Relaxed structures: Mg2Pt5Au

One point defect at a time was put into Mg2Pt5Au: Mg vacancy; Mg-on-Pt antisite (site 2 of 3); Au vacancy. The perfect cell has 32 atoms. Its lattice was held, and the atoms relaxed.

Mg2Pt5Au (Pbam), relaxed in r2SCAN:
{"group": "Pbam", "cell": {"a": 5.591, "b": 11.184, "c": 3.96}, "sites": [["Au", "2d", 0, 0.5, 0.5], ["Mg", "4g", 0.2494, 0.1257, 0], ["Pt", "2b", 0, 0, 0.5], ["Pt", "4g", 0.2445, 0.8718, 0], ["Pt", "4h", 0.0062, 0.2487, 0.5]]}

Mg2Pt5Au (Pbam), relaxed in PBEsol:
{"group": "Pbam", "cell": {"a": 5.561, "b": 11.124, "c": 3.941}, "sites": [["Au", "2d", 0, 0.5, 0.5], ["Mg", "4g", 0.2495, 0.1254, 0], ["Pt", "2b", 0, 0, 0.5], ["Pt", "4g", 0.2454, 0.8719, 0], ["Pt", "4h", 0.0049, 0.2485, 0.5]]}

A neutral Mg vacancy in Mg2Pt5Au (Pbam), 32-atom cell, relaxed in r2SCAN:
31
Lattice="-5.5907 0 -3.9604 5.5907 0 -3.9604 0 -11.1843 0" pbc="T T T"
Pt -0.019 -11.173 -5.961
Pt 0.085 -8.439 -5.979
Au 0.009 -5.604 -5.951
Au -2.844 -11.138 -5.87
Pt -2.731 -8.382 -5.927
Pt -2.792 -5.599 -5.935
Pt -0.052 -2.772 -5.945
Pt 2.744 -2.794 -5.946
Mg 1.421 -9.785 -3.96
Pt 4.263 -9.758 -3.96
Pt -1.338 -9.733 -3.96
Pt -4.144 -7.105 -3.96
Mg -1.361 -7.007 -3.96
Pt 1.439 -7.042 -3.96
Mg 4.187 -7.008 -3.96
Mg -4.191 -4.198 -3.96
Pt -1.425 -4.154 -3.96
Mg 1.394 -4.183 -3.96
Pt 4.147 -4.155 -3.96
Pt -4.269 -1.43 -3.96
Mg -1.398 -1.389 -3.96
Pt 1.354 -1.413 -3.96
Mg 4.136 -1.379 -3.96
Au -2.844 -11.138 -2.051
Pt -0.019 -11.173 -1.959
Pt -2.731 -8.382 -1.994
Pt -2.792 -5.599 -1.986
Au 0.009 -5.604 -1.97
Pt -0.052 -2.772 -1.976
Pt 2.744 -2.794 -1.975
Pt 0.085 -8.439 -1.942

A neutral Mg vacancy in Mg2Pt5Au (Pbam), 32-atom cell, relaxed in PBEsol:
31
Lattice="-5.5612 0 -3.9413 5.5612 0 -3.9413 0 -11.1236 0" pbc="T T T"
Pt 0.075 -8.398 -5.952
Pt -0.015 -11.11 -5.937
Pt -2.729 -8.336 -5.895
Pt -2.778 -5.569 -5.905
Au 0.008 -5.574 -5.922
Pt -0.043 -2.754 -5.917
Pt 2.738 -2.782 -5.918
Au -2.826 -11.078 -5.844
Pt -1.344 -9.682 -3.941
Mg 1.411 -9.736 -3.941
Pt 4.237 -9.706 -3.941
Pt -4.127 -7.067 -3.941
Mg -1.354 -6.966 -3.941
Pt 1.426 -7.005 -3.941
Mg 4.166 -6.967 -3.941
Mg -4.171 -4.176 -3.941
Mg 1.387 -4.164 -3.941
Pt -1.411 -4.132 -3.941
Pt 4.13 -4.133 -3.941
Pt -4.237 -1.411 -3.941
Mg -1.391 -1.377 -3.941
Pt 1.352 -1.403 -3.941
Mg 4.116 -1.37 -3.941
Au -2.826 -11.078 -2.039
Pt -2.729 -8.336 -1.987
Pt -2.778 -5.569 -1.977
Au 0.008 -5.574 -1.96
Pt -0.043 -2.754 -1.966
Pt 2.738 -2.782 -1.964
Pt -0.015 -11.11 -1.946
Pt 0.075 -8.398 -1.931

A neutral Mg-on-Pt antisite (site 2 of 3) in Mg2Pt5Au (Pbam), 32-atom cell, relaxed in r2SCAN:
32
Lattice="-5.5907 0 -3.9604 5.5907 0 -3.9604 0 -11.1843 0" pbc="T T T"
Pt 0.023 -8.396 -5.99
Au 0.01 -5.603 -5.989
Au 2.788 -11.179 -5.91
Pt -2.783 -8.36 -5.904
Pt -2.793 -5.598 -5.898
Pt -0.019 -2.786 -5.925
Pt 2.774 -2.812 -5.925
Pt -0.004 0.001 -5.916
Mg -4.204 -9.873 -3.96
Pt -1.424 -9.772 -3.96
Pt 4.25 -9.786 -3.96
Mg 1.367 -9.749 -3.96
Mg -4.16 -7.023 -3.96
Mg -1.297 -7.015 -3.96
Pt 1.417 -7.016 -3.96
Mg 4.079 -7.008 -3.96
Pt -1.434 -4.156 -3.96
Mg 1.419 -4.203 -3.96
Mg -4.174 -4.08 -3.96
Pt 4.215 -4.135 -3.96
Pt -4.213 -1.416 -3.96
Mg -1.409 -1.406 -3.96
Pt 1.358 -1.436 -3.96
Mg 4.215 -1.408 -3.96
Au 2.788 -11.179 -2.011
Pt -2.783 -8.36 -2.016
Pt -2.793 -5.598 -2.022
Pt -0.019 -2.786 -1.996
Pt 2.774 -2.812 -1.996
Pt -0.004 0.001 -2.005
Pt 0.023 -8.396 -1.931
Au 0.01 -5.603 -1.932

A neutral Mg-on-Pt antisite (site 2 of 3) in Mg2Pt5Au (Pbam), 32-atom cell, relaxed in PBEsol:
32
Lattice="-5.5612 0 -3.9413 5.5612 0 -3.9413 0 -11.1236 0" pbc="T T T"
Au 2.775 -11.12 -5.887
Pt 0.019 -8.354 -5.948
Pt -2.771 -8.318 -5.888
Pt -2.777 -5.565 -5.881
Au 0.009 -5.57 -5.947
Pt -0.016 -2.769 -5.898
Pt 2.764 -2.797 -5.898
Pt -0.004 -0.001 -5.892
Mg -4.179 -9.812 -3.941
Pt -1.416 -9.718 -3.941
Mg 1.366 -9.707 -3.941
Pt 4.226 -9.731 -3.941
Mg -4.141 -6.984 -3.941
Mg -1.303 -6.971 -3.941
Pt 1.408 -6.978 -3.941
Mg 4.071 -6.965 -3.941
Mg 1.407 -4.179 -3.941
Mg -4.155 -4.07 -3.941
Pt -1.427 -4.131 -3.941
Pt 4.194 -4.117 -3.941
Pt -4.19 -1.41 -3.941
Mg -1.401 -1.394 -3.941
Pt 1.356 -1.425 -3.941
Mg 4.188 -1.398 -3.941
Au 2.775 -11.12 -1.996
Pt -2.771 -8.318 -1.995
Pt -2.777 -5.565 -2.002
Pt -0.016 -2.769 -1.984
Pt 2.764 -2.797 -1.985
Pt -0.004 -0.001 -1.991
Pt 0.019 -8.354 -1.935
Au 0.009 -5.57 -1.935

A neutral Au vacancy in Mg2Pt5Au (Pbam), 32-atom cell, relaxed in r2SCAN:
{"group": "C2/m", "cell": {"a": 11.181, "b": 7.921, "c": 11.184, "beta": 90.0}, "sites": [["Au", "2d", 0, 0.5, 0.5], ["Au", "4i", 0.2499, 0.5, 0.0001], ["Mg", "8j", 0.1148, 0.2356, 0.6182], ["Mg", "8j", 0.1271, 0.2506, 0.1251], ["Pt", "2a", 0, 0, 0], ["Pt", "2b", 0, 0.5, 0], ["Pt", "4i", 0.007, 0.5, 0.2509], ["Pt", "4i", 0.0104, 0, 0.2518], ["Pt", "4i", 0.241, 0.5, 0.7461], ["Pt", "4i", 0.2411, 0, 0.7457], ["Pt", "4i", 0.2491, 0, 0.497], ["Pt", "8j", 0.1192, 0.2491, 0.8692], ["Pt", "8j", 0.1322, 0.2468, 0.3722]]}

A neutral Au vacancy in Mg2Pt5Au (Pbam), 32-atom cell, relaxed in PBEsol:
{"group": "C2/m", "cell": {"a": 11.122, "b": 7.883, "c": 11.124, "beta": 90.0}, "sites": [["Au", "2d", 0, 0.5, 0.5], ["Au", "4i", 0.25, 0, 0.0001], ["Mg", "8j", 0.1144, 0.2352, 0.6178], ["Mg", "8j", 0.1275, 0.2508, 0.1245], ["Pt", "2a", 0, 0, 0], ["Pt", "2b", 0, 0.5, 0], ["Pt", "4i", 0.0065, 0.5, 0.2507], ["Pt", "4i", 0.0104, 0, 0.2506], ["Pt", "4i", 0.2412, 0.5, 0.7462], ["Pt", "4i", 0.2416, 0, 0.746], ["Pt", "4i", 0.25, 0.5, 0.5034], ["Pt", "8j", 0.1195, 0.2492, 0.8692], ["Pt", "8j", 0.1327, 0.2471, 0.3715]]}
